Relaxed structures from a DFT study of Ti on Mo's site beside an adatom of H in free-standing monolayer 2H-MoSe2

They can include metastable forms and reference structures, such as a clean host or a free molecule. Learned potentials proposed many of the starting structures, and made any amorphous part.

A slab (HMo35Se72Ti, net moment 1 μB), relaxed in r2SCAN+rVV10:
109
Lattice="19.822 0 0 -9.911 17.1663 0 0 0 19" pbc="T T F"
Se 0.02 1.94 7.816
Se 3.314 1.911 7.838
Se 6.611 1.906 7.843
Se 9.906 1.908 7.842
Se 13.199 1.911 7.842
Se 16.473 1.936 7.815
Se -1.655 4.767 7.842
Se 1.659 4.777 7.843
Se 4.957 4.771 7.843
Se 8.257 4.77 7.841
Se 11.556 4.772 7.841
Se 14.856 4.781 7.841
Se -3.301 7.628 7.842
Se 0.001 7.628 7.842
Se 3.304 7.633 7.839
Se 6.606 7.63 7.841
Se 9.909 7.632 7.843
Se 13.212 7.633 7.841
Se -4.948 10.485 7.843
Se -1.646 10.487 7.841
Se 1.653 10.489 7.841
Se 4.951 10.485 7.841
Se 8.259 10.491 7.842
Se 11.565 10.491 7.841
Se -6.576 13.334 7.829
Se -3.291 13.348 7.842
Se 0.005 13.349 7.841
Se 6.58 13.331 7.827
Se 3.301 13.352 7.843
Se -4.939 16.211 7.842
Se -1.643 16.21 7.839
Se 1.652 16.212 7.84
Se 4.951 16.218 7.84
Se 8.241 16.175 7.842
Se 9.917 13.361 7.858
Se -8.24 16.202 7.86
Ti 0.006 0.05 9.5
Mo 3.334 0.013 9.5
Mo 9.914 -0.001 9.499
Mo 13.21 0.002 9.5
Mo 16.497 0.014 9.5
H 18.092 0.997 9.502
Mo 1.682 2.876 9.5
Mo 4.96 2.863 9.5
Mo 8.259 2.863 9.499
Mo 11.554 2.865 9.499
Mo 14.843 2.876 9.5
Mo 18.153 2.866 9.5
Mo -0.002 5.72 9.5
Mo 3.306 5.733 9.5
Mo 6.608 5.725 9.5
Mo 9.907 5.724 9.499
Mo 13.206 5.729 9.5
Mo 16.514 5.722 9.5
Mo -4.954 8.578 9.499
Mo -1.65 8.582 9.5
Mo 1.654 8.583 9.5
Mo 4.954 8.582 9.499
Mo 8.255 8.585 9.499
Mo 11.563 8.586 9.499
Mo -6.601 11.438 9.5
Mo -3.294 11.44 9.499
Mo 0.004 11.442 9.499
Mo 3.302 11.443 9.499
Mo 6.601 11.439 9.499
Mo 9.914 11.441 9.5
Mo -8.198 14.275 9.5
Mo -4.942 14.296 9.5
Mo -1.642 14.304 9.499
Mo 1.652 14.306 9.499
Mo 4.954 14.306 9.5
Mo 8.204 14.26 9.5
Mo -3.287 17.161 9.5
Se 9.917 13.36 11.142
Se -8.24 16.202 11.139
Se 0.02 1.94 11.184
Se 3.314 1.911 11.162
Se 6.611 1.905 11.156
Se 9.906 1.908 11.157
Se 13.199 1.911 11.158
Se 16.473 1.936 11.185
Se -1.655 4.767 11.158
Se 1.659 4.777 11.157
Se 4.957 4.771 11.156
Se 8.257 4.77 11.158
Se 11.556 4.772 11.158
Se 14.855 4.781 11.158
Se -3.301 7.628 11.157
Se 0.001 7.628 11.157
Se 3.304 7.633 11.16
Se 6.606 7.63 11.158
Se 9.909 7.632 11.156
Se 13.212 7.633 11.158
Se -4.948 10.485 11.156
Se -1.646 10.488 11.158
Se 1.653 10.489 11.158
Se 4.951 10.485 11.158
Se 8.259 10.491 11.157
Se 11.565 10.491 11.158
Se -6.576 13.334 11.17
Se -3.291 13.348 11.157
Se 0.005 13.349 11.157
Se 6.58 13.33 11.172
Se 3.3 13.352 11.156
Se -4.939 16.211 11.157
Se -1.642 16.21 11.16
Se 1.652 16.212 11.159
Se 4.95 16.217 11.16
Se 8.241 16.175 11.158

A slab (HMo35Se72Ti, net moment 1 μB), relaxed in HSE06:
109
Lattice="19.6876 0 0 -9.8438 17.05 0 0 0 19" pbc="T T F"
Se 0.018 1.928 7.823
Se 3.291 1.9 7.846
Se 9.839 1.895 7.85
Se 16.362 1.923 7.825
Se -1.646 4.737 7.847
Se 1.646 4.744 7.849
Se 8.201 4.738 7.849
Se 11.477 4.74 7.85
Se 14.755 4.748 7.85
Se -3.28 7.577 7.849
Se 3.28 7.581 7.847
Se 6.56 7.579 7.849
Se 13.122 7.582 7.848
Se -1.636 10.417 7.848
Se 1.64 10.418 7.849
Se 4.916 10.414 7.849
Se 8.201 10.42 7.85
Se 11.486 10.419 7.849
Se -6.529 13.242 7.834
Se 6.532 13.24 7.833
Se 0.003 13.259 7.849
Se -4.907 16.102 7.85
Se -1.633 16.1 7.847
Se 1.639 16.103 7.849
Se 4.914 16.107 7.847
Se 6.566 1.893 7.851
Se 13.109 1.898 7.85
Se 4.923 4.74 7.851
Se 0 7.576 7.85
Se 9.841 7.58 7.851
Se -4.914 10.413 7.851
Se -3.27 13.258 7.85
Se 3.276 13.262 7.851
Se 9.849 13.27 7.869
Se -8.181 16.089 7.866
Se 8.182 16.067 7.852
Ti 0.013 0.05 9.5
Mo 3.315 0.017 9.5
Mo 9.846 0 9.5
Mo 13.119 0.001 9.501
Mo 16.377 0.016 9.501
H 17.969 0.991 9.503
Mo 4.926 2.845 9.5
Mo 8.203 2.844 9.5
Mo 11.475 2.845 9.501
Mo 1.671 2.857 9.5
Mo 14.742 2.857 9.501
Mo 18.026 2.853 9.5
Mo -0.004 5.681 9.5
Mo 3.283 5.695 9.5
Mo 6.563 5.687 9.5
Mo 9.839 5.686 9.5
Mo 13.117 5.691 9.5
Mo 16.402 5.684 9.5
Mo -1.64 8.524 9.5
Mo 1.641 8.525 9.5
Mo 4.919 8.523 9.5
Mo 8.198 8.528 9.5
Mo 11.485 8.528 9.5
Mo 14.766 8.52 9.5
Mo -6.555 11.361 9.5
Mo -3.273 11.363 9.5
Mo 0.002 11.365 9.5
Mo 3.279 11.366 9.5
Mo 6.554 11.362 9.5
Mo 9.845 11.361 9.5
Mo -8.134 14.172 9.5
Mo -4.911 14.199 9.5
Mo -1.632 14.208 9.5
Mo 1.639 14.21 9.5
Mo 4.919 14.209 9.501
Mo 8.14 14.16 9.501
Mo -3.266 17.044 9.5
Se 6.566 1.893 11.149
Se 4.922 4.74 11.149
Se 0 7.576 11.15
Se 9.841 7.58 11.149
Se -4.914 10.413 11.149
Se 9.849 13.27 11.132
Se -8.181 16.09 11.134
Se 8.183 16.067 11.15
Se 0.018 1.928 11.177
Se 3.291 1.9 11.154
Se 9.838 1.896 11.151
Se 13.109 1.898 11.151
Se 16.363 1.923 11.177
Se -1.645 4.737 11.153
Se 1.646 4.744 11.15
Se 8.2 4.738 11.151
Se 11.477 4.74 11.151
Se 14.754 4.749 11.152
Se -3.28 7.577 11.151
Se 3.28 7.581 11.153
Se 6.56 7.578 11.151
Se 13.122 7.582 11.152
Se -1.636 10.417 11.152
Se 1.64 10.418 11.151
Se 4.916 10.413 11.151
Se 8.201 10.419 11.151
Se 11.486 10.419 11.152
Se -6.529 13.242 11.167
Se 6.532 13.239 11.168
Se -3.269 13.258 11.15
Se 0.003 13.259 11.151
Se 3.276 13.261 11.15
Se -4.907 16.102 11.151
Se -1.633 16.1 11.154
Se 1.638 16.103 11.153
Se 4.914 16.107 11.155

A slab (HMo35Se72Ti, charge +2, net moment 3 μB), relaxed in HSE06:
109
Lattice="19.6876 0 0 -9.8438 17.05 0 0 0 19" pbc="T T F"
Se 3.286 1.897 7.209
Se 6.57 1.896 7.189
Se 9.841 1.896 7.187
Se 13.112 1.897 7.202
Se 16.393 1.905 7.213
Se 0.01 1.954 7.211
Se 4.928 4.741 7.189
Se 8.202 4.735 7.191
Se 11.478 4.736 7.191
Se 14.753 4.743 7.192
Se -1.651 4.772 7.178
Se 1.651 4.78 7.17
Se -3.287 7.584 7.189
Se 0 7.587 7.193
Se 3.285 7.585 7.19
Se 6.563 7.574 7.187
Se 9.84 7.572 7.191
Se 13.121 7.575 7.185
Se -4.92 10.411 7.189
Se -1.638 10.42 7.188
Se 1.641 10.422 7.19
Se 4.918 10.408 7.197
Se 8.199 10.406 7.202
Se 11.485 10.404 7.192
Se -6.537 13.234 7.178
Se 6.534 13.225 7.186
Se 9.847 13.244 7.213
Se -3.273 13.256 7.194
Se 0.002 13.26 7.19
Se 3.28 13.26 7.209
Se -8.145 16.081 7.21
Se -4.879 16.089 7.171
Se -1.632 16.102 7.19
Se 1.629 16.104 7.197
Se 4.877 16.096 7.186
Se 8.183 16.091 7.33
Mo 9.84 0.007 8.846
Mo 4.934 2.848 8.844
Mo 8.206 2.839 8.843
Mo 11.472 2.842 8.847
Mo 1.666 2.936 8.848
Mo 0 5.686 8.844
Mo 3.284 5.691 8.844
Mo 6.562 5.686 8.843
Mo 9.84 5.681 8.843
Mo 13.118 5.689 8.844
Mo 16.399 5.691 8.845
Mo -1.645 8.531 8.842
Mo 1.644 8.531 8.844
Mo 4.926 8.517 8.846
Mo 8.197 8.514 8.847
Mo 11.486 8.516 8.844
Mo 14.758 8.52 8.842
Mo -3.278 11.359 8.842
Mo 0 11.367 8.844
Mo 13.128 11.356 8.845
Mo -4.919 14.206 8.845
Mo -1.634 14.207 8.844
Mo -6.468 17.023 8.848
Mo -3.273 17.048 8.844
Mo 16.263 0.013 8.876
Ti 0.106 0.06 8.851
Mo -1.663 2.921 8.852
Mo 14.748 2.859 8.854
Mo 9.85 11.342 8.854
Mo 3.279 11.357 8.85
Mo 6.55 11.354 8.859
Mo -8.145 14.15 8.852
Mo 8.144 14.077 8.876
Mo 1.631 14.211 8.85
Mo 4.929 14.212 8.863
Mo 3.264 17.045 8.859
Se 8.171 16.084 10.366
Se 3.29 1.899 10.483
Se 6.571 1.897 10.497
Se 9.837 1.898 10.503
Se 13.103 1.905 10.504
Se 16.387 1.933 10.505
Se 0.014 1.966 10.493
Se 4.928 4.741 10.497
Se 8.202 4.735 10.495
Se 11.476 4.74 10.497
Se -1.65 4.78 10.516
Se 1.652 4.784 10.519
Se 14.751 4.755 10.502
Se -3.287 7.587 10.496
Se -0.002 7.589 10.493
Se 3.283 7.583 10.498
Se 6.562 7.569 10.503
Se 9.843 7.569 10.497
Se 13.122 7.576 10.5
Se -4.917 10.409 10.496
Se -1.64 10.419 10.497
Se 1.635 10.418 10.501
Se 4.91 10.398 10.505
Se 8.202 10.395 10.504
Se 11.493 10.397 10.502
Se -6.529 13.23 10.516
Se 6.517 13.206 10.545
Se 9.867 13.225 10.505
Se -3.272 13.254 10.493
Se -0.004 13.257 10.501
Se 3.268 13.253 10.499
Se -8.133 16.078 10.493
Se -4.874 16.088 10.519
Se -1.635 16.102 10.498
Se 1.616 16.103 10.505
Se 4.852 16.091 10.546
H 8.014 15.992 11.83

A slab (HMo35Se72Ti, charge +1, net moment 2 μB), relaxed in HSE06:
109
Lattice="19.6876 0 0 -9.8438 17.05 0 0 0 19" pbc="T T F"
Se 0.005 1.944 7.206
Se 3.296 1.903 7.198
Se 6.568 1.895 7.2
Se 9.839 1.895 7.197
Se 13.114 1.895 7.208
Se 16.399 1.906 7.219
Se 1.652 4.75 7.202
Se 4.926 4.741 7.2
Se 8.202 4.735 7.196
Se 11.478 4.735 7.198
Se 14.756 4.743 7.198
Se -1.646 4.77 7.19
Se -3.284 7.583 7.198
Se 0.003 7.584 7.199
Se 3.282 7.582 7.195
Se 6.561 7.573 7.197
Se 9.84 7.573 7.198
Se 13.122 7.576 7.194
Se -4.918 10.414 7.198
Se -1.639 10.42 7.196
Se 1.64 10.42 7.198
Se 4.915 10.407 7.202
Se 8.198 10.409 7.208
Se 11.486 10.408 7.198
Se -6.536 13.239 7.19
Se 6.531 13.225 7.189
Se 9.851 13.249 7.219
Se -3.274 13.26 7.199
Se 0 13.26 7.198
Se 3.277 13.258 7.213
Se -8.158 16.083 7.206
Se -4.904 16.105 7.202
Se -1.636 16.1 7.195
Se 1.626 16.103 7.202
Se 4.875 16.094 7.189
Se 8.197 16.099 7.345
Mo 8.204 2.844 8.85
Mo 6.566 5.683 8.85
Mo 9.84 5.681 8.849
Mo 13.119 5.687 8.849
Mo -1.64 8.53 8.849
Mo 11.485 8.518 8.849
Mo 14.762 8.522 8.848
Mo -3.277 11.364 8.849
Mo 3.319 0.021 8.858
Mo 9.837 0.001 8.852
Mo 16.264 0.009 8.874
Ti 0.151 0.088 8.869
Mo 4.929 2.846 8.852
Mo 11.474 2.841 8.852
Mo -1.65 2.912 8.859
Mo 1.678 2.863 8.857
Mo 14.751 2.858 8.858
Mo -0.003 5.692 8.852
Mo 3.288 5.7 8.851
Mo 16.398 5.691 8.851
Mo 1.643 8.528 8.85
Mo 4.92 8.518 8.852
Mo 8.198 8.516 8.852
Mo 9.851 11.346 8.858
Mo 0 11.366 8.85
Mo 3.278 11.357 8.855
Mo 6.546 11.352 8.862
Mo 13.128 11.356 8.851
Mo 8.14 14.08 8.874
Mo -8.146 14.164 8.859
Mo -4.915 14.201 8.852
Mo -1.636 14.209 8.85
Mo 1.631 14.21 8.855
Mo 4.924 14.209 8.865
Mo -3.263 17.047 8.851
Mo 3.261 17.043 8.862
Se 8.187 16.093 10.351
Se 3.302 1.906 10.513
Se 6.571 1.895 10.502
Se 9.836 1.896 10.504
Se 13.106 1.903 10.506
Se 16.392 1.929 10.506
Se 0.01 1.962 10.521
Se 4.927 4.742 10.502
Se 8.203 4.736 10.502
Se 11.477 4.738 10.501
Se -1.647 4.778 10.518
Se 1.654 4.757 10.504
Se 14.753 4.752 10.506
Se -3.285 7.586 10.5
Se 0.001 7.587 10.502
Se 3.28 7.582 10.507
Se 6.561 7.569 10.504
Se 9.843 7.57 10.501
Se 13.123 7.576 10.502
Se -4.916 10.412 10.5
Se -1.64 10.42 10.502
Se 1.635 10.417 10.505
Se 4.908 10.398 10.51
Se 8.201 10.399 10.506
Se 11.492 10.4 10.506
Se -6.529 13.234 10.518
Se 6.517 13.209 10.546
Se 9.866 13.231 10.506
Se -3.273 13.257 10.502
Se -0.005 13.257 10.505
Se 3.267 13.253 10.503
Se -8.141 16.077 10.52
Se -4.897 16.104 10.504
Se -1.637 16.099 10.507
Se 1.615 16.101 10.51
Se 4.855 16.089 10.546
H 7.995 15.983 11.811

A slab (HMo35Se72Ti, charge +2, net moment 1 μB), relaxed in HSE06:
109
Lattice="19.6876 0 0 -9.8438 17.05 0 0 0 19" pbc="T T F"
Se 0.002 1.938 7.203
Se 3.301 1.906 7.19
Se 6.572 1.895 7.191
Se 9.839 1.897 7.191
Se 13.118 1.897 7.201
Se 16.399 1.902 7.211
Se 1.652 4.747 7.199
Se 4.927 4.744 7.191
Se 8.207 4.738 7.185
Se 11.481 4.734 7.19
Se 14.756 4.744 7.19
Se -1.645 4.771 7.185
Se -3.283 7.582 7.19
Se 0.001 7.586 7.189
Se 3.284 7.585 7.185
Se 6.563 7.572 7.191
Se 9.84 7.574 7.19
Se 13.125 7.578 7.186
Se -4.919 10.416 7.19
Se -1.637 10.422 7.187
Se 1.641 10.419 7.191
Se 4.915 10.409 7.194
Se 8.202 10.411 7.201
Se 11.486 10.406 7.19
Se -6.535 13.24 7.185
Se 6.532 13.224 7.183
Se -3.273 13.258 7.189
Se 0 13.262 7.192
Se 3.28 13.26 7.206
Se 9.847 13.25 7.211
Se -8.162 16.08 7.2
Se -4.906 16.108 7.199
Se -1.633 16.101 7.185
Se 1.629 16.102 7.194
Se 4.875 16.094 7.184
Se 8.197 16.099 7.344
Mo 6.586 -0.002 8.845
Mo 9.84 0.001 8.846
Mo 4.935 2.848 8.846
Mo 8.203 2.85 8.843
Mo 11.477 2.841 8.846
Mo -0.002 5.698 8.846
Mo 3.291 5.704 8.845
Mo 6.57 5.679 8.843
Mo 9.843 5.682 8.842
Mo 13.119 5.689 8.843
Mo 16.397 5.689 8.845
Mo -1.641 8.531 8.842
Mo 1.644 8.524 8.844
Mo 4.921 8.52 8.846
Mo 8.199 8.519 8.846
Mo 11.486 8.516 8.843
Mo 14.764 8.524 8.841
Mo -3.276 11.363 8.842
Mo 0.002 11.367 8.844
Mo 3.279 11.359 8.849
Mo 13.125 11.356 8.845
Mo -4.91 14.2 8.846
Mo -1.639 14.211 8.844
Mo 1.633 14.21 8.849
Mo 3.308 0.027 8.853
Mo 16.262 0.01 8.872
Ti 0.162 0.089 8.871
Mo -1.653 2.911 8.855
Mo 1.678 2.851 8.853
Mo 14.757 2.859 8.853
Mo 9.854 11.35 8.852
Mo 6.549 11.35 8.857
Mo 8.14 14.077 8.872
Mo -8.15 14.164 8.854
Mo 4.927 14.211 8.861
Mo 3.261 17.046 8.857
Se 8.185 16.091 10.357
Se 3.309 1.91 10.511
Se 6.576 1.895 10.498
Se 9.836 1.899 10.498
Se 13.109 1.905 10.502
Se 16.39 1.926 10.506
Se 0.006 1.961 10.518
Se 4.929 4.746 10.498
Se 8.208 4.739 10.499
Se 11.479 4.738 10.496
Se -1.647 4.781 10.513
Se 1.655 4.756 10.496
Se 14.752 4.754 10.502
Se -3.284 7.586 10.495
Se 0 7.59 10.499
Se 3.282 7.585 10.503
Se 6.563 7.568 10.498
Se 9.843 7.571 10.496
Se 13.126 7.578 10.498
Se -4.916 10.413 10.495
Se -1.638 10.421 10.497
Se 1.636 10.416 10.499
Se 4.908 10.399 10.506
Se 8.204 10.4 10.502
Se 11.493 10.398 10.502
Se -6.527 13.234 10.513
Se 6.517 13.207 10.543
Se 9.863 13.231 10.506
Se -3.271 13.255 10.499
Se -0.005 13.259 10.499
Se 3.269 13.254 10.5
Se -8.14 16.074 10.521
Se -4.897 16.106 10.496
Se -1.634 16.1 10.503
Se 1.617 16.1 10.506
Se 4.853 16.09 10.543
H 7.992 15.977 11.817

A slab (HMo35Se72Ti, charge +2, net moment 3 μB), relaxed in rev-vdW-DF2:
109
Lattice="19.8217 0 0 -9.9108 17.1661 0 0 0 19" pbc="T T F"
Se 3.308 1.91 7.159
Se 6.614 1.911 7.158
Se 9.911 1.909 7.158
Se 13.205 1.908 7.175
Se 16.509 1.915 7.172
Se 0.01 1.956 7.176
Se -1.662 4.796 7.156
Se 1.662 4.801 7.15
Se 4.962 4.773 7.158
Se 8.26 4.769 7.159
Se 11.558 4.769 7.163
Se 14.857 4.772 7.163
Se -3.308 7.636 7.158
Se 0.001 7.639 7.158
Se 3.307 7.638 7.157
Se 6.609 7.628 7.158
Se 9.909 7.626 7.163
Se 13.211 7.627 7.157
Se -4.952 10.484 7.158
Se -1.649 10.492 7.156
Se 1.653 10.494 7.16
Se 4.953 10.482 7.167
Se 8.255 10.482 7.175
Se 11.561 10.48 7.163
Se -6.588 13.329 7.156
Se -3.294 13.347 7.158
Se 6.582 13.32 7.163
Se 9.913 13.34 7.172
Se 0.004 13.351 7.16
Se 3.302 13.35 7.179
Se -8.212 16.196 7.175
Se -4.922 16.205 7.15
Se -1.643 16.211 7.157
Se 1.643 16.214 7.167
Se 4.915 16.206 7.163
Se 8.245 16.204 7.307
Mo 6.622 0.002 8.833
Mo 9.906 0.005 8.839
Ti 0.113 0.065 8.843
Mo -1.67 2.91 8.842
Mo 1.681 2.918 8.836
Mo 4.956 2.861 8.833
Mo 8.263 2.862 8.835
Mo 11.553 2.863 8.842
Mo 14.86 2.871 8.847
Mo 0 5.732 8.834
Mo 3.313 5.734 8.833
Mo 6.61 5.725 8.835
Mo 9.908 5.72 8.837
Mo 13.21 5.727 8.838
Mo 16.508 5.732 8.837
Mo -1.653 8.588 8.833
Mo 1.654 8.589 8.835
Mo 4.958 8.577 8.839
Mo 8.256 8.573 8.842
Mo 11.565 8.576 8.838
Mo 14.861 8.58 8.835
Mo -3.3 11.44 8.833
Mo 0 11.444 8.836
Mo 3.302 11.435 8.844
Mo 9.917 11.434 8.847
Mo 13.218 11.43 8.837
Mo -8.226 14.265 8.842
Mo -4.947 14.301 8.834
Mo -1.645 14.304 8.835
Mo 1.643 14.308 8.844
Mo -6.544 17.162 8.836
Mo 16.391 0.027 8.866
Mo 6.595 11.431 8.853
Mo 8.219 14.181 8.866
Mo 4.958 14.306 8.856
Mo 3.286 17.162 8.853
Se 8.242 16.202 10.368
Se 3.311 1.912 10.509
Se 6.613 1.91 10.508
Se 9.904 1.91 10.518
Se 13.198 1.918 10.52
Se 16.505 1.941 10.53
Se 0.016 1.969 10.508
Se -1.659 4.803 10.518
Se 1.664 4.804 10.517
Se 4.961 4.771 10.508
Se 8.258 4.768 10.512
Se 11.557 4.773 10.515
Se 14.856 4.784 10.517
Se -3.306 7.639 10.511
Se 0 7.64 10.509
Se 3.304 7.634 10.514
Se 6.606 7.622 10.518
Se 9.912 7.622 10.514
Se 13.213 7.629 10.516
Se -4.949 10.483 10.511
Se -1.651 10.491 10.511
Se 1.646 10.489 10.517
Se 4.944 10.47 10.523
Se 8.259 10.471 10.52
Se 11.571 10.474 10.517
Se -6.58 13.328 10.519
Se -3.295 13.346 10.509
Se -0.004 13.347 10.517
Se 3.29 13.344 10.518
Se 9.934 13.323 10.53
Se -8.197 16.195 10.508
Se -4.918 16.205 10.517
Se -1.648 16.21 10.514
Se 1.628 16.212 10.523
Se 6.569 13.304 10.555
Se 4.895 16.203 10.555
H 8.048 16.091 11.85

A slab (HMo35Se72Ti, charge +1), relaxed in rev-vdW-DF2:
109
Lattice="19.8217 0 0 -9.9108 17.1661 0 0 0 19" pbc="T T F"
Se 6.602 1.91 7.742
Se 9.912 1.909 7.724
Se 13.212 1.906 7.726
Se 16.512 1.911 7.729
Se -1.652 4.761 7.744
Se 1.657 4.776 7.734
Se 4.959 4.768 7.733
Se 8.259 4.766 7.728
Se 11.56 4.77 7.721
Se 14.866 4.771 7.726
Se -3.304 7.633 7.72
Se 0.002 7.63 7.726
Se 3.305 7.628 7.73
Se 6.608 7.629 7.727
Se 9.913 7.63 7.728
Se 13.214 7.628 7.724
Se -4.955 10.491 7.729
Se -1.653 10.49 7.725
Se 1.65 10.492 7.723
Se 4.957 10.49 7.73
Se 8.262 10.488 7.733
Se 11.558 10.494 7.742
Se -6.603 13.347 7.742
Se 3.304 13.349 7.726
Se 6.603 13.343 7.734
Se -3.312 13.357 7.743
Se 0 13.353 7.725
Se -4.95 16.211 7.742
Se -1.652 16.212 7.729
Se 1.648 16.211 7.72
Se 4.962 16.217 7.744
Se 0.012 1.908 7.762
Se 3.3 1.895 7.771
Se 9.92 13.362 7.771
Se -8.251 16.208 7.82
Se 8.264 16.202 7.761
Mo 9.912 0.001 9.399
Mo 13.199 -0.001 9.401
Mo 16.515 0.03 9.421
Mo 18.142 2.849 9.421
Mo 1.656 2.898 9.431
Mo 4.956 2.874 9.422
Mo 8.265 2.86 9.404
Mo 11.563 2.866 9.397
Mo 14.862 2.864 9.405
Mo -3.31 5.737 9.401
Mo 0.008 5.732 9.408
Mo 3.311 5.724 9.409
Mo 6.611 5.725 9.404
Mo 9.911 5.722 9.399
Mo 13.21 5.72 9.397
Mo -4.955 8.582 9.399
Mo -1.652 8.581 9.399
Mo 1.652 8.588 9.4
Mo 4.956 8.583 9.402
Mo 8.259 8.579 9.404
Mo 11.567 8.579 9.403
Mo -6.598 11.436 9.415
Mo -3.301 11.439 9.404
Mo -0.001 11.445 9.399
Mo 3.299 11.442 9.4
Mo 6.61 11.437 9.409
Mo 9.9 11.438 9.422
Mo -4.962 14.309 9.426
Mo -1.646 14.305 9.404
Mo 1.653 14.307 9.399
Mo 4.95 14.293 9.408
Mo 8.23 14.284 9.431
Mo -3.292 17.162 9.415
Mo 3.374 0.002 9.456
Ti 19.789 0.018 9.454
Mo -8.225 14.244 9.456
Se 3.316 1.925 11.107
Se 6.62 1.914 11.083
Se 9.918 1.909 11.074
Se 13.205 1.908 11.074
Se 16.493 1.922 11.102
Se 0 1.981 11.113
Se -1.663 4.782 11.074
Se 1.659 4.804 11.098
Se 4.966 4.784 11.088
Se 8.265 4.769 11.075
Se 11.561 4.77 11.074
Se 14.861 4.777 11.074
Se -3.304 7.635 11.077
Se 0 7.639 11.078
Se 3.304 7.637 11.076
Se 6.607 7.63 11.078
Se 9.913 7.625 11.075
Se 13.217 7.623 11.074
Se -4.944 10.477 11.081
Se -1.648 10.487 11.075
Se 1.648 10.493 11.075
Se 4.95 10.486 11.076
Se 8.251 10.474 11.088
Se 11.563 10.477 11.083
Se -6.57 13.303 11.122
Se -3.292 13.345 11.08
Se 0.005 13.35 11.075
Se 3.295 13.346 11.079
Se 6.581 13.328 11.097
Se 9.902 13.332 11.107
Se -4.895 16.204 11.122
Se -1.634 16.209 11.081
Se 1.647 16.21 11.077
Se 4.938 16.215 11.074
Se 8.195 16.176 11.115
Se -8.092 16.116 11.197
H -9.52 16.933 11.28

A slab (HMo35Se72Ti, net moment 1 μB), relaxed in rev-vdW-DF2:
109
Lattice="19.8217 0 0 -9.9108 17.1661 0 0 0 19" pbc="T T F"
Se 6.608 1.907 7.727
Se 9.911 1.907 7.715
Se 13.22 1.906 7.717
Se 16.538 1.897 7.746
Se -1.649 4.787 7.709
Se 1.659 4.77 7.73
Se 4.956 4.764 7.729
Se 8.26 4.768 7.717
Se 11.565 4.767 7.716
Se 14.87 4.765 7.717
Se -3.303 7.633 7.715
Se 0.003 7.631 7.719
Se 3.306 7.632 7.715
Se 6.609 7.629 7.719
Se 9.912 7.629 7.717
Se 13.215 7.63 7.715
Se -4.955 10.492 7.718
Se -1.653 10.494 7.714
Se 1.652 10.491 7.715
Se 4.955 10.488 7.716
Se 8.263 10.492 7.729
Se 11.564 10.49 7.727
Se 3.304 13.349 7.72
Se 6.61 13.345 7.731
Se -6.616 13.354 7.743
Se -3.31 13.356 7.726
Se -0.003 13.351 7.714
Se -4.963 16.219 7.744
Se -1.653 16.212 7.719
Se 1.65 16.211 7.716
Se 4.942 16.201 7.71
Se 0.004 1.911 7.772
Se 3.304 1.904 7.751
Se 9.915 13.353 7.752
Se -8.255 16.21 7.774
Se 8.258 16.207 7.772
Mo 3.325 0.013 9.439
Mo 6.621 0.001 9.402
Mo 9.912 0 9.389
Mo -1.654 2.925 9.409
Mo 1.682 2.886 9.422
Mo 4.966 2.861 9.41
Mo 8.265 2.862 9.392
Mo 11.564 2.857 9.387
Mo 14.866 2.862 9.394
Mo -3.302 5.727 9.39
Mo -0.003 5.729 9.397
Mo 3.307 5.738 9.398
Mo 6.612 5.723 9.393
Mo 9.913 5.721 9.388
Mo 13.219 5.723 9.387
Mo -4.954 8.582 9.388
Mo -1.651 8.59 9.388
Mo 1.655 8.587 9.389
Mo 4.955 8.584 9.391
Mo 8.26 8.579 9.393
Mo 11.564 8.578 9.392
Mo -6.6 11.431 9.402
Mo -3.302 11.443 9.392
Mo 0 11.445 9.387
Mo 3.303 11.44 9.39
Mo 6.596 11.434 9.398
Mo 9.917 11.435 9.41
Mo -4.952 14.303 9.41
Mo -1.649 14.305 9.393
Mo 1.647 14.302 9.388
Mo 4.949 14.305 9.398
Mo 8.253 14.266 9.423
Mo 11.564 14.279 9.439
Mo 6.552 17.137 9.409
Ti -9.887 17.152 9.449
Mo 3.301 17.163 9.391
Se 3.323 1.931 11.101
Se 6.625 1.91 11.075
Se 9.916 1.907 11.062
Se 13.213 1.908 11.063
Se 16.52 1.907 11.062
Se -0.005 1.986 11.09
Se -1.659 4.808 11.086
Se 1.661 4.798 11.08
Se 4.962 4.78 11.07
Se 8.265 4.77 11.064
Se 11.566 4.767 11.058
Se 14.866 4.771 11.063
Se -3.303 7.635 11.06
Se 0.001 7.641 11.063
Se 3.305 7.641 11.068
Se 6.608 7.629 11.064
Se 9.912 7.624 11.064
Se 13.218 7.626 11.062
Se -4.945 10.48 11.068
Se -1.648 10.492 11.063
Se 1.65 10.492 11.062
Se 4.947 10.484 11.069
Se 8.253 10.478 11.07
Se 11.57 10.473 11.075
Se -6.586 13.316 11.09
Se -3.293 13.346 11.071
Se 0.001 13.348 11.064
Se 3.295 13.346 11.064
Se 6.586 13.329 11.081
Se 9.901 13.323 11.101
Se -4.915 16.212 11.09
Se -1.638 16.209 11.068
Se 1.648 16.21 11.061
Se 4.919 16.199 11.087
Se 8.187 16.177 11.093
Se -8.113 16.128 11.189
H -9.561 16.944 11.291
